Relaxed surfaces of ZnMgCaAs3Cs3 (Aem2)

Miller indices refer to the conventional cell with roughly a = 8.1 Å, b = 6.5 Å, c = 19.8 Å. A slab's termination, or an adsorbate's site, needn't be the most stable one. Unless it was free, the lattice is the bulk crystal's, which may come from another functional.

A (100) slab (12 As, 4 Ca, 12 Cs, 4 Mg and 4 Zn atoms), relaxed in r2SCAN+rVV10:
36
Lattice="6.6127 0 0 -3.3064 9.8935 0 0 0 30.5135" pbc="T T F"
Cs 1.653 1.481 7.935
Cs 4.96 4.649 7.888
Cs 1.653 8.288 7.99
As 1.653 4.656 9.526
As 4.96 1.441 9.643
As -1.653 8.379 9.614
Mg 0.005 3.067 11.022
Mg 3.301 3.067 11.022
Ca 0 6.505 11.02
Ca 3.306 6.505 11.02
Zn -0.004 9.842 11.023
Zn 3.311 9.842 11.023
As 1.653 1.442 12.415
As 1.653 8.371 12.44
As 4.96 4.658 12.517
Cs -1.653 8.253 14.042
Cs 4.96 1.485 14.064
Cs 1.653 4.715 14.126
Cs 1.653 1.485 16.449
Cs 4.96 4.715 16.388
Cs 1.653 8.253 16.471
As 1.653 4.658 17.996
As 4.96 1.442 18.098
As -1.653 8.371 18.074
Mg -0.005 3.067 19.491
Mg 3.312 3.067 19.491
Ca 0 6.505 19.494
Ca 3.306 6.505 19.494
Zn 0.004 9.842 19.49
Zn 3.302 9.842 19.49
As 1.653 1.441 20.87
As 1.653 8.379 20.899
As 4.96 4.656 20.988
Cs -1.653 8.288 22.524
Cs 4.96 1.481 22.578
Cs 1.653 4.649 22.626

A (001) slab (12 As, 4 Ca, 12 Cs, 4 Mg and 4 Zn atoms), relaxed in r2SCAN+rVV10 with the first 22 atoms held:
36
Lattice="6.6127 0 0 0 8.1532 0 0 0 36.1671" pbc="T T F"
Cs 4.96 2.99 13.31
Cs 1.653 5.163 13.31
As 1.653 1.461 13.376
As 4.96 6.692 13.376
Mg 0 0 14.967
Mg 3.306 0 14.967
Cs 1.653 2.947 16.534
Cs 4.96 5.206 16.534
As 4.96 1.372 16.585
As 1.653 6.781 16.585
Zn 0 0 18.084
Zn 3.306 0 18.084
As 1.653 1.409 19.562
As 4.96 6.744 19.562
Cs 4.96 2.943 19.684
Cs 1.653 5.21 19.684
Ca 0 0 21.42
Ca 3.306 0 21.42
Cs 1.653 2.99 23.204
Cs 4.96 5.163 23.204
As 4.96 1.461 23.269
As 1.653 6.692 23.269
Zn 3.306 0 8.847
Cs 1.527 2.953 8.918
Cs 5.086 5.2 8.918
As 4.819 1.587 9.6
As 1.794 6.566 9.6
Ca 0 0 11.346
Ca 3.306 0 11.66
Mg 0 0 24.704
Mg 3.306 0 24.964
As 1.572 1.47 26.493
As 5.04 6.683 26.493
Cs 4.847 2.89 26.995
Cs 1.766 5.263 26.995
Zn 0 0 27.336

A (100) slab (18 As, 6 Ca, 18 Cs, 6 Mg and 6 Zn atoms), relaxed in r2SCAN+rVV10 with the first 18 atoms held:
54
Lattice="6.6127 0 0 -3.3064 9.8935 0 0 0 38.6666" pbc="T T F"
Cs 4.96 4.72 16.343
Cs 1.653 1.495 16.386
Cs 1.653 8.24 16.391
As 1.653 4.654 17.873
As -1.653 8.362 17.924
As 4.96 1.445 17.961
Mg 0 3.063 19.333
Mg 3.306 3.063 19.333
Ca 0 6.503 19.333
Ca 3.306 6.503 19.333
Zn 0 9.84 19.333
Zn 3.306 9.84 19.333
As 1.653 1.445 20.705
As 1.653 8.362 20.743
As 4.96 4.654 20.794
Cs 4.96 1.495 22.281
Cs 1.653 4.72 22.323
Cs -1.653 8.24 22.276
Cs 4.96 4.653 7.806
Cs 1.653 1.485 7.851
Cs 1.653 8.288 7.906
As 1.653 4.657 9.442
As -1.653 8.38 9.529
As 4.96 1.443 9.559
Mg 0.005 3.067 10.94
Mg 3.302 3.067 10.94
Ca 0 6.507 10.936
Ca 3.307 6.507 10.936
Zn -0.004 9.843 10.941
Zn 3.31 9.843 10.941
As 1.653 1.442 12.333
As 4.96 4.661 12.436
As 1.653 8.372 12.36
Cs 4.96 1.493 13.981
Cs 1.653 4.724 14.034
Cs -1.653 8.245 13.959
Cs 4.96 4.724 24.633
Cs 1.653 1.493 24.686
Cs 1.653 8.245 24.708
As 1.653 4.661 26.23
As 4.96 1.442 26.334
As -1.653 8.372 26.306
Mg -0.005 3.067 27.727
Mg 3.311 3.067 27.727
Ca 0 6.507 27.73
Ca 3.306 6.507 27.73
Zn 0.004 9.843 27.725
Zn 3.303 9.843 27.725
As 1.653 1.443 29.108
As 1.653 8.38 29.137
As 4.96 4.657 29.225
Cs 4.96 1.485 30.815
Cs -1.653 8.288 30.761
Cs 1.653 4.653 30.861
